Relaxed point defects in PGa4Cu3S6 (R3)

Each is one defect in a periodic cell, named by the atoms that it adds and removes. Nearby atoms may have rearranged, and its site needn't be the most stable one. Unless it was free, the lattice is the bulk crystal's, which may come from another functional.

One interstitial P atom (Cu12Ga16P5S24, charge -1), loosely relaxed in r2SCAN:
57
Lattice="-4.979 -8.624 0 4.979 -8.624 0 0 -5.7493 12.2846" pbc="T T T"
S -0.651 -13.598 0.022
S -1.394 -9.946 0.013
S -2.083 -6.276 0.024
Cu -1.493 -4.129 0.071
S 0.823 -3.782 0.057
S 1.915 -10.985 0.5
Ga 0.016 -17.264 2.215
Ga 1.499 -7.493 2.224
Cu -0.692 -13.655 2.31
Cu -1.407 -9.874 2.304
Ga -2.149 -6.234 2.297
Ga 0.812 -3.647 2.304
Cu 2.135 -11.134 2.76
P 0.065 -5.763 2.947
S -1.387 -15.683 3.086
S 1.413 -13.237 3.108
S -2.033 -11.94 3.063
S 4.334 -10.661 3.055
S -2.864 -8.262 3.07
S 0.684 -9.428 3.162
Cu 4.152 -10.687 5.324
Ga 0.045 -5.688 5.258
Cu -1.431 -15.595 5.385
Ga 1.464 -13.219 5.384
Ga -2.159 -11.921 5.35
Ga 0.689 -9.344 5.442
Cu -2.876 -8.257 5.354
S -3.658 -10.301 5.964
S -0.745 -7.657 6.018
S -2.85 -13.954 6.149
S 3.589 -12.733 6.109
P 0.038 -11.512 6.102
S 0.699 -15.228 6.153
S 2.848 -9.004 6.16
Ga -3.461 -10.307 8.262
Cu -0.624 -7.492 8.255
Cu 3.646 -12.594 8.392
Ga 0.76 -15.145 8.455
Cu -2.765 -13.971 8.455
Ga 0.064 -11.491 8.481
Ga 2.836 -9.032 8.465
P -1.298 -9.671 8.571
S 2.876 -14.589 9.109
P 0.07 -17.279 9.17
S -4.183 -12.308 9.161
S 1.446 -7.364 9.188
S -0.667 -13.526 9.253
S 2.189 -11.073 9.265
S -1.849 -8.919 10.419
Ga 2.86 -15.112 11.388
Ga 0.76 -20.936 11.456
Ga 0.082 -17.308 11.539
Ga -3.494 -16.126 11.487
Cu -0.641 -13.675 11.549
Cu 2.212 -11.227 11.568
S 1.494 -13.267 12.229
P 0.025 -5.821 12.167

One interstitial P atom (Cu12Ga16P5S24, charge -3), loosely relaxed in r2SCAN:
57
Lattice="-4.979 -8.624 0 4.979 -8.624 0 0 -5.7493 12.2846" pbc="T T T"
S 0.757 -3.664 0.047
S -0.683 -13.509 0.101
S 2.053 -11.028 0.133
S -1.339 -9.875 0.109
S 1.398 -7.362 0.053
S -2.092 -6.241 0.101
Ga -0.004 -17.258 2.293
Ga 0.828 -3.657 2.311
Cu -0.596 -13.587 2.387
Cu 2.234 -11.213 2.424
Cu -1.366 -9.927 2.396
Ga 1.496 -7.456 2.354
Ga -2.104 -6.292 2.374
S -1.375 -15.622 3.111
S 1.538 -13.272 3.134
S 4.362 -10.679 3.106
S 0.772 -9.506 3.08
S -2.875 -8.337 3.104
P 0.09 -5.733 3.056
S -2.042 -11.964 3.157
Cu -0.257 -19.129 5.348
Cu -1.663 -15.64 5.37
Ga 0.939 -9.813 5.356
Cu -3.243 -8.438 5.372
Ga -0.008 -5.462 5.415
Ga 1.871 -13.731 5.469
Ga -1.904 -12.129 5.477
S -1.615 -6.876 5.878
P 0.344 -12.018 5.97
S 3.061 -9.142 6.006
S 0.391 -15.421 6.233
S 3.728 -12.369 6.208
S -2.903 -14.034 6.286
S -3.228 -10.424 6.332
P -0.084 -9.041 7.208
Ga -0.002 -11.215 8.215
Ga 2.115 -9.068 8.151
Ga 0.541 -15.183 8.504
Cu 3.53 -12.642 8.472
Cu -2.829 -13.896 8.602
Ga -3.549 -10.187 8.631
Cu -0.884 -7.855 8.959
P -0.245 -17.273 9.159
S 2.747 -14.698 9.215
S -0.706 -13.4 9.23
S -4.307 -12.275 9.295
S 2.077 -11.077 9.313
S 1.35 -7.223 9.424
S -1.573 -9.946 9.692
Ga -0.008 -17.255 11.448
Ga 2.734 -14.79 11.49
Cu -0.696 -13.599 11.495
Ga 0.735 -20.869 11.566
Ga -3.463 -15.981 11.634
Cu 2.176 -11.094 11.577
Cu -1.47 -9.846 11.925
P 4.932 -14.35 12.273

One interstitial P atom (Cu12Ga16P5S24, charge +2, atomic moments summing to 0.6 μB), relaxed in r2SCAN:
57
Lattice="-4.979 -8.624 0 4.979 -8.624 0 0 -5.7493 12.2846" pbc="T T T"
S -2.096 -6.132 0.043
S -0.727 -13.501 0.092
S 2.109 -11.102 0.078
S -1.379 -9.867 0.078
S 1.381 -7.377 0.052
S 0.723 -3.715 0.058
Ga -0.003 -17.249 2.324
Ga -2.187 -6.185 2.344
Cu -0.723 -13.58 2.379
Cu 2.148 -11.114 2.371
Cu -1.422 -9.842 2.369
Ga 1.464 -7.426 2.352
Ga 0.715 -3.63 2.36
S -1.398 -15.622 3.118
S 1.404 -13.139 3.086
S -2.11 -11.893 3.079
S 4.26 -10.642 3.121
S 0.718 -9.456 3.086
S -2.866 -8.22 3.117
P 0.004 -5.747 3.084
Cu -1.412 -15.6 5.392
Ga 1.441 -13.182 5.361
Ga -2.172 -11.913 5.35
Cu 4.268 -10.684 5.392
Ga 0.737 -9.409 5.36
Cu -2.847 -8.246 5.392
Ga 0.001 -5.741 5.424
S 0.715 -15.209 6.138
P 0.007 -11.5 6.112
S -3.568 -10.266 6.141
S 2.873 -9.026 6.135
S -2.808 -13.961 6.178
S 3.549 -12.694 6.174
S -0.735 -7.823 6.166
Ga 0.544 -15.134 8.397
Ga 0.005 -11.496 8.428
Ga -3.425 -10.166 8.399
Ga 2.877 -9.198 8.393
P -0.023 -5.767 8.383
Cu -2.811 -13.909 8.53
Cu 3.51 -12.662 8.508
Cu -0.733 -7.891 8.493
P 0.009 -17.255 9.198
S 2.664 -14.788 9.3
S -0.744 -13.487 9.304
S -4.232 -12.138 9.325
S 2.085 -11.123 9.33
S -1.351 -9.879 9.326
S 1.557 -7.508 9.307
Ga 0 -17.247 11.557
Ga -3.489 -16.074 11.646
Ga 2.756 -14.802 11.643
Cu -0.735 -13.579 11.608
Cu 2.155 -11.115 11.636
Cu -1.416 -9.829 11.628
Ga 0.729 -20.843 11.668
P 0.007 -5.745 12.249

One interstitial P atom (Cu12Ga16P5S24, charge -2, atomic moments summing to 0.7 μB), loosely relaxed in r2SCAN:
57
Lattice="-4.979 -8.624 0 4.979 -8.624 0 0 -5.7493 12.2846" pbc="T T T"
P 4.94 -8.604 0.003
S -0.696 -13.51 0.111
S 2.034 -11.053 0.129
S -1.394 -9.883 0.069
S 1.373 -7.349 0.089
S -2.111 -6.215 0.07
S 0.722 -3.683 0.052
Ga 0.027 -17.262 2.321
Ga -2.108 -6.277 2.336
Ga 0.816 -3.67 2.326
Cu -0.587 -13.587 2.398
Cu 2.243 -11.236 2.413
Cu -1.386 -9.927 2.358
Ga 1.504 -7.452 2.383
S 0.77 -9.525 3.031
S -1.357 -15.626 3.121
S -2.042 -11.958 3.144
S 4.358 -10.684 3.116
S -2.834 -8.308 3.13
P 0.069 -5.758 3.099
S 1.542 -13.278 3.165
Ga 1.025 -9.823 5.262
Cu -1.547 -15.619 5.388
Cu 4.66 -10.592 5.364
Cu -3.01 -8.345 5.386
Ga 1.819 -13.649 5.505
Ga -1.938 -12.07 5.462
Ga 0.019 -5.538 5.455
P 0.309 -11.962 5.999
S 3.095 -9.121 6.016
S 0.514 -15.394 6.249
S 3.709 -12.458 6.223
S -2.851 -14.018 6.268
S -3.287 -10.375 6.286
S -1.366 -7.044 6.262
P -0.108 -9.194 7.085
Ga 2.087 -9.088 8.127
Ga -0.03 -11.313 8.307
Ga 0.548 -15.171 8.546
Cu 3.509 -12.624 8.512
Ga 1.409 -18.796 8.602
Cu -2.856 -13.897 8.576
Cu -0.938 -7.717 8.608
P -0.263 -17.262 9.151
S 2.697 -14.639 9.318
S -0.747 -13.409 9.261
S -4.31 -12.261 9.281
S 2.052 -11.061 9.333
S 1.293 -7.236 9.335
S -1.565 -9.837 9.596
Ga -0.033 -17.261 11.444
Cu -0.716 -13.602 11.532
Ga 0.707 -20.866 11.557
Ga -3.517 -16.013 11.575
Ga 2.713 -14.781 11.584
Cu 2.165 -11.092 11.602
Cu -1.488 -9.845 11.826

One interstitial Ga atom (Cu12Ga17P4S24, charge +3), loosely relaxed in r2SCAN:
57
Lattice="-4.979 -8.624 0 4.979 -8.624 0 0 -5.7493 12.2846" pbc="T T T"
S 1.4 -7.393 0.043
S -2.122 -6.139 0.042
S 0.722 -3.697 0.043
P 0.001 -17.242 0.065
S -0.733 -13.51 0.111
S 2.109 -11.106 0.123
S -1.394 -9.859 0.114
Ga 1.498 -7.45 2.327
Ga -2.235 -6.19 2.325
Ga 0.727 -3.589 2.329
Ga -0.002 -17.239 2.418
Cu -0.711 -13.574 2.397
Cu 2.14 -11.093 2.407
Cu -1.433 -9.845 2.394
P 0.004 -5.746 2.91
S 1.407 -13.126 3.128
S -2.11 -11.899 3.123
S 0.706 -9.439 3.133
S -1.408 -15.597 3.176
S 4.255 -10.652 3.178
S -2.851 -8.212 3.184
Ga 0.001 -5.729 5.154
Ga 1.411 -13.189 5.4
Ga -2.184 -11.863 5.391
Ga 0.771 -9.401 5.404
Cu -1.445 -15.609 5.461
Cu 4.294 -10.733 5.458
Cu -2.839 -8.195 5.469
P 0.004 -11.485 6.15
S 0.693 -15.196 6.203
S -2.892 -13.965 6.187
S 3.601 -12.775 6.195
S -3.569 -10.228 6.197
S 2.895 -9.043 6.192
S -0.699 -7.716 6.209
Ga 0.006 -5.777 7.895
Ga 0.655 -15.149 8.476
Cu -2.728 -13.962 8.535
Ga 0 -11.505 8.473
Ga -3.499 -10.25 8.47
Ga 2.836 -9.11 8.464
Cu 3.499 -12.661 8.558
Cu -0.769 -7.921 8.594
P 0.005 -17.25 9.254
S 2.808 -14.787 9.332
S -0.683 -13.511 9.344
S -4.256 -12.28 9.325
S 2.087 -11.079 9.334
S -1.41 -9.925 9.34
S 1.448 -7.423 9.32
Ga -0.007 -17.241 11.611
Cu -0.735 -13.577 11.639
Cu 2.152 -11.121 11.635
Cu -1.424 -9.825 11.633
Ga 0.704 -20.867 11.678
Ga -3.506 -16.04 11.674
Ga 2.782 -14.821 11.679

One interstitial Ga atom (Cu12Ga17P4S24, charge +1), loosely relaxed in r2SCAN:
57
Lattice="-4.979 -8.624 0 4.979 -8.624 0 0 -5.7493 12.2846" pbc="T T T"
S -0.725 -13.504 0.092
S 2.108 -11.106 0.089
S -1.382 -9.868 0.087
S 1.403 -7.381 0.06
S -2.108 -6.149 0.055
S 0.712 -3.698 0.065
Ga 0.002 -17.246 2.331
Ga -2.199 -6.185 2.345
Cu -0.739 -13.575 2.379
Cu 2.16 -11.124 2.38
Cu -1.409 -9.825 2.375
Ga 1.478 -7.429 2.351
Ga 0.719 -3.615 2.355
S -1.391 -15.621 3.128
S 1.39 -13.144 3.086
S -2.111 -11.873 3.078
S 4.264 -10.636 3.135
S 0.737 -9.457 3.092
S -2.865 -8.22 3.133
P 0.007 -5.745 3.063
Cu -1.361 -15.607 5.403
Ga 1.412 -13.181 5.368
Ga -2.167 -11.896 5.355
Cu 4.237 -10.651 5.414
Ga 0.743 -9.413 5.375
Cu -2.863 -8.279 5.415
Ga 0.001 -5.733 5.375
S -2.751 -13.95 6.127
S 3.501 -12.664 6.14
P -0.001 -11.493 6.134
S -0.748 -7.862 6.132
S 0.747 -15.213 6.182
S -3.592 -10.287 6.172
S 2.859 -8.997 6.175
Ga -0.009 -5.756 7.949
Ga 0.656 -15.143 8.464
Cu -2.682 -13.924 8.502
Cu 3.445 -12.572 8.509
Ga -0.003 -11.498 8.459
Ga -3.492 -10.252 8.452
Ga 2.826 -9.108 8.454
Cu -0.773 -7.995 8.49
P 0.007 -17.254 9.21
S 2.759 -14.782 9.322
S -0.67 -13.503 9.334
S -4.259 -12.227 9.329
S -1.409 -9.933 9.343
S 1.482 -7.449 9.32
S 2.057 -11.055 9.35
Ga 0.72 -20.851 11.634
Ga -0.001 -17.246 11.556
Ga -3.49 -16.063 11.621
Ga 2.766 -14.815 11.621
Cu -0.717 -13.58 11.631
Cu 2.146 -11.101 11.647
Cu -1.426 -9.844 11.64
P -4.972 -14.37 12.277

S in place of one Cu atom (Cu11Ga16P4S25, charge +1), relaxed in r2SCAN:
56
Lattice="-4.979 -8.624 0 4.979 -8.624 0 0 -5.7493 12.2846" pbc="T T T"
P 4.941 -8.599 0.012
S -0.726 -13.497 0.103
S 2.083 -11.062 0.085
S -1.419 -9.852 0.082
S 1.374 -7.334 0.085
S -2.13 -6.135 0.05
S 0.698 -3.678 0.052
Ga -2.207 -6.176 2.346
Ga -0.029 -17.236 2.35
Cu -0.722 -13.577 2.392
Cu 2.173 -11.134 2.366
Cu -1.426 -9.846 2.375
Ga 1.475 -7.414 2.367
Ga 0.713 -3.608 2.352
S 1.401 -13.139 3.121
S -2.119 -11.892 3.115
S 0.735 -9.471 3.055
S -2.876 -8.217 3.141
P -0.006 -5.733 3.082
S -1.404 -15.604 3.175
S 4.261 -10.64 3.166
Ga 0.803 -9.475 5.325
Ga 1.462 -13.203 5.41
Ga -2.19 -11.93 5.401
Cu -2.903 -8.228 5.424
Ga 0.006 -5.62 5.405
Cu -1.421 -15.581 5.462
Cu 4.258 -10.717 5.454
S -0.717 -7.823 5.997
P 0.007 -11.519 6.139
S 0.708 -15.194 6.229
S -2.868 -13.956 6.234
S -3.574 -10.269 6.189
S 2.877 -9.014 6.178
S 3.551 -12.728 6.27
S -0.31 -8.354 8.11
Ga 0.722 -15.099 8.54
Cu -2.829 -13.882 8.523
Ga 0.036 -11.55 8.477
Ga -3.58 -10.309 8.474
Ga 2.826 -9.084 8.469
Cu 3.507 -12.682 8.569
P 0.017 -17.236 9.217
S 2.782 -14.679 9.329
S -0.737 -13.513 9.329
S -4.304 -12.303 9.285
S 2.094 -11.049 9.337
S 1.591 -7.302 9.286
S -1.451 -10.023 9.382
Ga 0.694 -20.858 11.59
Ga -0.024 -17.238 11.56
Ga -3.541 -16.021 11.613
Ga 2.722 -14.754 11.568
Cu -0.722 -13.57 11.627
Cu 2.143 -11.076 11.627
Cu -1.47 -9.823 11.644

S in place of one Ga atom (Cu12Ga15P4S25, charge +1), loosely relaxed in r2SCAN:
56
Lattice="-4.979 -8.624 0 4.979 -8.624 0 0 -5.7493 12.2846" pbc="T T T"
P 0.022 -17.194 0.017
S 1.412 -7.377 0.031
S -0.719 -13.451 0.053
S 2.127 -11.058 0.087
S -1.432 -9.845 0.123
S -2.126 -6.084 0.057
S 0.717 -3.682 0.057
Ga -0.014 -17.242 2.349
Cu -0.718 -13.575 2.348
Ga 1.448 -7.441 2.331
Ga -2.2 -6.162 2.347
Cu 2.171 -11.113 2.386
Cu -1.422 -9.861 2.411
Ga 0.716 -3.627 2.359
S -1.425 -15.611 3.097
S 1.402 -13.129 3.095
S -2.116 -11.916 3.123
S 0.727 -9.475 3.111
S -2.851 -8.227 3.097
P 0 -5.755 3.074
S 4.272 -10.642 3.163
Cu -1.433 -15.617 5.389
Ga 1.461 -13.319 5.388
Ga -2.183 -11.995 5.412
Ga 0.744 -9.472 5.407
Cu -2.729 -8.317 5.352
Ga 0.002 -5.801 5.417
Cu 4.252 -10.775 5.462
S 0.733 -15.408 5.92
S -2.861 -14.016 6.241
S 3.561 -12.818 6.22
P 0.02 -11.609 6.156
S -3.564 -10.306 6.151
S 2.874 -9.063 6.164
S -0.667 -7.852 6.221
Ga -3.455 -10.191 8.425
Ga 2.734 -9.045 8.443
S 0.415 -15.076 8.508
Cu -2.911 -13.865 8.54
Cu 3.545 -12.759 8.546
Ga 0 -11.546 8.494
Cu -0.678 -7.841 8.54
P -0.034 -17.102 9.202
S 3.077 -14.784 9.313
S -4.303 -12.171 9.256
S 2.118 -11.09 9.3
S -1.365 -9.889 9.309
S 1.425 -7.348 9.268
S -0.904 -13.515 9.484
Ga 2.826 -14.785 11.546
Ga 0.715 -20.817 11.57
Ga 0.013 -17.161 11.599
Ga -3.54 -16.03 11.581
Cu 2.145 -11.089 11.602
Cu -1.423 -9.794 11.601
Cu -0.755 -13.537 11.721

P in place of one Cu atom (Cu11Ga16P5S24, charge +2), loosely relaxed in r2SCAN:
56
Lattice="-4.979 -8.624 0 4.979 -8.624 0 0 -5.7493 12.2846" pbc="T T T"
S -1.434 -9.843 0.044
P 4.945 -8.595 0.001
S -2.123 -6.093 0.025
S -0.732 -13.505 0.097
S 2.087 -11.074 0.081
S 1.339 -7.333 0.122
S 0.693 -3.706 0.065
Ga -2.201 -6.169 2.331
Ga 0.008 -17.242 2.359
Cu -0.718 -13.587 2.388
Cu 2.16 -11.121 2.377
Cu -1.443 -9.847 2.351
Ga 1.472 -7.416 2.397
Ga 0.712 -3.627 2.378
S 1.405 -13.14 3.114
S -2.111 -11.9 3.1
S 0.71 -9.471 3.08
P -0.013 -5.75 3.096
S -1.39 -15.619 3.163
S 4.264 -10.643 3.152
S -2.846 -8.207 3.157
Ga 0.858 -9.542 5.334
Cu -1.383 -15.615 5.445
Ga 1.495 -13.248 5.394
Ga -2.174 -11.965 5.381
Cu 4.301 -10.776 5.431
Ga 0.031 -5.683 5.405
Cu -2.793 -8.244 5.457
P 0.034 -11.569 6.114
S 2.934 -9.063 6.144
S 0.741 -15.234 6.226
S -2.843 -14 6.208
S -3.542 -10.284 6.156
S -0.616 -7.892 6.167
S 3.581 -12.777 6.262
Ga 0.083 -11.573 8.429
Ga -3.565 -10.278 8.424
Ga 2.874 -9.189 8.409
P -0.646 -7.814 8.443
Ga 0.605 -15.072 8.513
Cu -2.916 -14.002 8.483
Cu 3.579 -12.633 8.541
P 0.005 -17.229 9.222
S -1.32 -9.832 9.238
S 1.461 -7.465 9.208
S -0.835 -13.466 9.309
S -4.252 -12.283 9.273
S 2.608 -14.502 9.408
S 2.104 -11.083 9.354
Ga 0.707 -20.846 11.585
Ga -0.03 -17.243 11.577
Cu -0.749 -13.542 11.607
Cu -1.437 -9.784 11.551
Ga -3.564 -16.054 11.651
Ga 2.695 -14.742 11.662
Cu 2.139 -11.097 11.652

P in place of one Cu atom (Cu11Ga16P5S24, charge +1, atomic moments summing to 0.6 μB), loosely relaxed in r2SCAN:
56
Lattice="-4.979 -8.624 0 4.979 -8.624 0 0 -5.7493 12.2846" pbc="T T T"
P 4.94 -8.602 0.024
S 1.384 -7.364 0.045
S 0.706 -3.691 0.039
S -0.728 -13.508 0.098
S 2.072 -11.071 0.096
S -1.424 -9.857 0.079
S -2.134 -6.151 0.076
Ga 1.471 -7.415 2.336
Ga 0.716 -3.601 2.34
Ga -0.034 -17.223 2.366
Cu -0.733 -13.563 2.389
Cu 2.15 -11.106 2.382
Cu -1.442 -9.824 2.374
Ga -2.211 -6.172 2.369
S 1.392 -13.123 3.117
S -2.124 -11.876 3.118
S 0.713 -9.446 3.073
P 0.004 -5.72 3.058
S -1.418 -15.592 3.167
S 4.258 -10.634 3.155
S -2.887 -8.21 3.16
Ga 1.467 -13.169 5.403
Ga -2.186 -11.903 5.404
Cu 4.263 -10.687 5.444
Ga 0.764 -9.397 5.353
Cu -2.882 -8.195 5.448
Ga 0.012 -5.6 5.38
Cu -1.43 -15.556 5.454
P 0.012 -11.479 6.138
S -0.722 -7.718 6.069
S 0.702 -15.167 6.206
S -2.868 -13.929 6.226
S -3.572 -10.24 6.188
S 2.876 -8.99 6.161
S 3.557 -12.701 6.255
P -0.13 -8.477 8.186
Ga 2.804 -9.114 8.445
Ga 0.734 -15.125 8.505
Cu -2.817 -13.887 8.513
Ga 0.007 -11.55 8.482
Ga -3.591 -10.318 8.473
Cu 3.51 -12.778 8.559
P -0.002 -17.243 9.216
S 2.849 -14.811 9.281
S -0.714 -13.542 9.323
S -4.304 -12.318 9.285
S 2.1 -11.103 9.314
S 1.515 -7.312 9.283
S -1.477 -10.018 9.419
Ga 0.701 -20.864 11.591
Ga -0.03 -17.246 11.561
Ga -3.549 -16.024 11.65
Ga 2.742 -14.795 11.553
Cu -0.734 -13.573 11.618
Cu 2.151 -11.1 11.601
Cu -1.472 -9.832 11.693

P in place of one Ga atom (Cu12Ga15P5S24, charge +1, atomic moments summing to 0.7 μB), loosely relaxed in r2SCAN:
56
Lattice="-4.979 -8.624 0 4.979 -8.624 0 0 -5.7493 12.2846" pbc="T T T"
S 1.381 -7.377 0.031
S -2.111 -6.154 0.044
S 0.707 -3.71 0.042
S -0.728 -13.519 0.092
S 2.107 -11.109 0.082
S -1.387 -9.881 0.081
P 4.954 -8.633 0.083
Ga 1.374 -7.429 2.311
Ga -2.175 -6.168 2.33
Ga 0.761 -3.62 2.317
P -0.004 -17.205 2.374
Cu -0.718 -13.631 2.386
Cu 2.163 -11.108 2.383
Cu -1.364 -9.888 2.373
S -1.455 -15.66 3.109
S 1.408 -13.145 3.117
S -2.094 -11.926 3.119
S 4.278 -10.559 3.097
S 0.746 -9.455 3.135
P -0.009 -5.702 3.088
S -2.711 -8.254 3.153
Cu -1.416 -15.583 5.406
Ga 1.479 -13.173 5.422
Ga -2.184 -11.939 5.423
Cu 4.258 -10.673 5.399
Ga 0.713 -9.361 5.441
Cu -2.811 -8.242 5.424
Ga -0.003 -5.73 5.433
P 0.013 -11.491 6.14
S 0.733 -15.201 6.173
S -2.854 -13.976 6.219
S 3.588 -12.708 6.214
S -3.572 -10.276 6.182
S 2.858 -9.001 6.188
S -0.715 -7.751 6.239
Ga 0.729 -15.126 8.483
Cu -2.827 -13.99 8.523
Cu 3.552 -12.706 8.519
Ga -0.004 -11.5 8.483
Ga -3.522 -10.329 8.494
Ga 2.773 -9.045 8.495
Cu -0.728 -7.837 8.535
P 0.006 -17.249 9.203
S 2.874 -14.761 9.27
S -0.71 -13.526 9.284
S -4.267 -12.353 9.295
S 2.107 -11.083 9.292
S -1.411 -9.881 9.288
S 1.387 -7.374 9.291
Ga -0.003 -17.257 11.541
Ga 0.719 -20.856 11.596
Ga -3.494 -16.072 11.588
Ga 2.732 -14.818 11.563
Cu -0.736 -13.591 11.575
Cu 2.146 -11.106 11.585
Cu -1.435 -9.852 11.579

Cu in place of one S atom (Cu13Ga16P4S23, charge +1), loosely relaxed in r2SCAN:
56
Lattice="-4.979 -8.624 0 4.979 -8.624 0 0 -5.7493 12.2846" pbc="T T T"
S 1.413 -7.372 0.032
S -2.095 -6.124 0.023
S 0.729 -3.698 0.036
S -0.701 -13.507 0.077
S 2.127 -11.076 0.069
S -1.386 -9.864 0.061
Ga 0.005 -17.249 2.321
Ga 1.48 -7.425 2.324
Ga -2.165 -6.16 2.321
Ga 0.737 -3.635 2.342
Cu -0.707 -13.595 2.374
Cu 2.164 -11.097 2.37
Cu -1.386 -9.845 2.357
S -1.383 -15.631 3.145
S 1.419 -13.131 3.096
S -2.095 -11.895 3.083
S 4.283 -10.647 3.141
S 0.73 -9.44 3.117
S -2.837 -8.218 3.121
P 0.02 -5.756 3.083
Cu -3.239 -8.268 5.332
Ga 1.528 -13.103 5.382
Ga -2.155 -11.989 5.362
Cu 4.312 -10.732 5.434
Ga 0.661 -9.249 5.415
Ga 0.002 -5.884 5.439
Cu -1.409 -15.628 5.451
P 0.014 -11.462 6.109
S 0.742 -15.122 6.209
S -2.859 -13.998 6.217
S 3.634 -12.772 6.22
S -3.52 -10.299 6.185
S 2.858 -9.067 6.163
Cu -1.011 -7.85 6.417
Ga 0.038 -11.521 8.439
Ga 0.709 -15.118 8.515
Cu -2.808 -13.972 8.502
Cu 3.562 -12.676 8.498
Ga -3.533 -10.32 8.487
Ga 2.794 -9.074 8.457
Cu -0.748 -7.839 8.924
P 0.01 -17.246 9.195
S 2.862 -14.727 9.25
S -1.402 -9.91 9.249
S 1.43 -7.381 9.235
S -0.708 -13.505 9.292
S -4.249 -12.331 9.255
S 2.119 -11.087 9.297
Ga 0.011 -17.242 11.546
Ga 0.735 -20.851 11.556
Ga -3.495 -16.05 11.561
Ga 2.794 -14.785 11.573
Cu -0.711 -13.571 11.592
Cu 2.167 -11.098 11.595
Cu -1.412 -9.814 11.557
P -4.956 -14.354 12.268

Cu in place of one S atom (Cu13Ga16P4S23, charge -1), loosely relaxed in r2SCAN:
56
Lattice="-4.979 -8.624 0 4.979 -8.624 0 0 -5.7493 12.2846" pbc="T T T"
S -0.744 -13.565 0.147
S 2.135 -11.065 0.054
S -1.399 -9.885 0.126
S 1.415 -7.386 0.08
S 0.716 -3.682 0.065
Ga 0.018 -17.198 2.332
Cu 2.253 -10.961 2.323
Ga -2.181 -6.078 2.256
Cu -0.66 -13.553 2.437
Cu -1.381 -9.825 2.419
Ga 1.485 -7.396 2.374
Ga 0.746 -3.591 2.362
S 1.488 -12.991 2.923
S -2.09 -11.872 3.143
S -2.822 -8.148 3.061
P 0.015 -5.707 3.074
S -1.368 -15.581 3.208
S 4.326 -10.583 3.181
S 0.762 -9.422 3.151
Ga 1.46 -13.547 5.217
Cu -2.59 -8.354 5.27
Cu -1.822 -15.637 5.414
Ga -2.139 -11.869 5.45
Ga -0.032 -5.695 5.429
Cu 4.286 -10.74 5.478
Ga 0.763 -9.466 5.464
Cu 0.575 -15.482 6.046
P 0.088 -11.615 6.122
S 3.529 -12.741 6.199
S -3.563 -10.182 6.199
S -0.652 -7.781 6.232
S -2.905 -13.888 6.281
S 2.907 -9.055 6.257
Ga 0.541 -15.211 8.321
Cu 3.523 -12.735 8.497
Ga -0.027 -11.559 8.468
Ga -3.542 -10.262 8.533
Cu -0.759 -7.79 8.546
Cu -2.829 -13.963 8.593
Ga 2.794 -9.087 8.581
S 2.77 -14.77 9.223
S -4.305 -12.309 9.255
S 2.079 -11.115 9.318
S -1.395 -9.875 9.255
S 1.388 -7.389 9.28
P -0.034 -17.29 9.358
S -0.737 -13.519 9.378
Ga 2.766 -14.795 11.481
Ga 0.702 -20.865 11.551
Ga -0.012 -17.298 11.645
Ga -3.504 -16.036 11.574
Cu -0.702 -13.597 11.648
Cu 2.132 -11.103 11.604
Cu -1.419 -9.822 11.551
P 4.968 -14.359 12.275
S -2.111 -11.88 12.263

Cu in place of one S atom (Cu13Ga16P4S23, charge -3), loosely relaxed in r2SCAN:
56
Lattice="-4.979 -8.624 0 4.979 -8.624 0 0 -5.7493 12.2846" pbc="T T T"
S -2.194 -6.173 0.044
S -0.75 -13.572 0.085
S -1.396 -9.9 0.109
S 2.073 -11.104 0.236
S 1.333 -7.333 0.181
Ga -0.078 -17.178 2.152
Ga -2.206 -6.12 2.34
Ga 0.733 -3.558 2.277
Cu -0.744 -13.584 2.39
Cu -1.363 -9.792 2.431
Ga 1.375 -7.42 2.452
Cu 2.073 -11.015 2.553
P -0.009 -5.617 2.994
S -2.113 -11.862 3.118
S 4.289 -10.552 3.085
S -2.933 -8.188 3.063
S -1.433 -15.618 3.156
S 1.371 -13.12 3.155
S 0.673 -9.368 3.36
Cu 1.61 -16.851 5.284
Ga -0.313 -5.766 5.32
Ga -2.133 -12.012 5.437
Cu 4.386 -10.397 5.38
Cu -1.401 -15.501 5.485
Ga 1.495 -13.196 5.478
Ga 0.438 -9.12 5.938
S 3.582 -12.437 6.036
S -3.011 -13.958 6.143
P 0.041 -11.528 6.141
S -3.448 -10.259 6.213
S 2.85 -8.943 6.226
S 0.683 -15.144 6.338
Cu -1.161 -7.527 6.44
Cu 3.674 -12.773 8.314
S 3.419 -15.064 8.358
Cu -2.712 -14.03 8.413
Ga 0.082 -11.665 8.462
Ga -3.401 -10.335 8.525
Ga 2.979 -9.145 8.472
Cu -0.32 -8.345 8.498
Ga 1.216 -15.125 8.969
S -4.187 -12.367 9.207
S 1.606 -7.466 9.248
P 0.165 -17.27 9.274
S -0.633 -13.637 9.323
S 2.227 -11.221 9.278
S -1.303 -10.095 9.414
Ga 2.367 -14.843 11.246
Ga 0.658 -20.936 11.506
Ga -3.522 -15.981 11.53
Ga 0.034 -17.308 11.615
Cu -0.738 -13.57 11.618
Cu 2.098 -11.131 11.583
Cu -1.473 -9.821 11.701
P 4.777 -14.401 12.095
S 0.724 -9.394 12.267
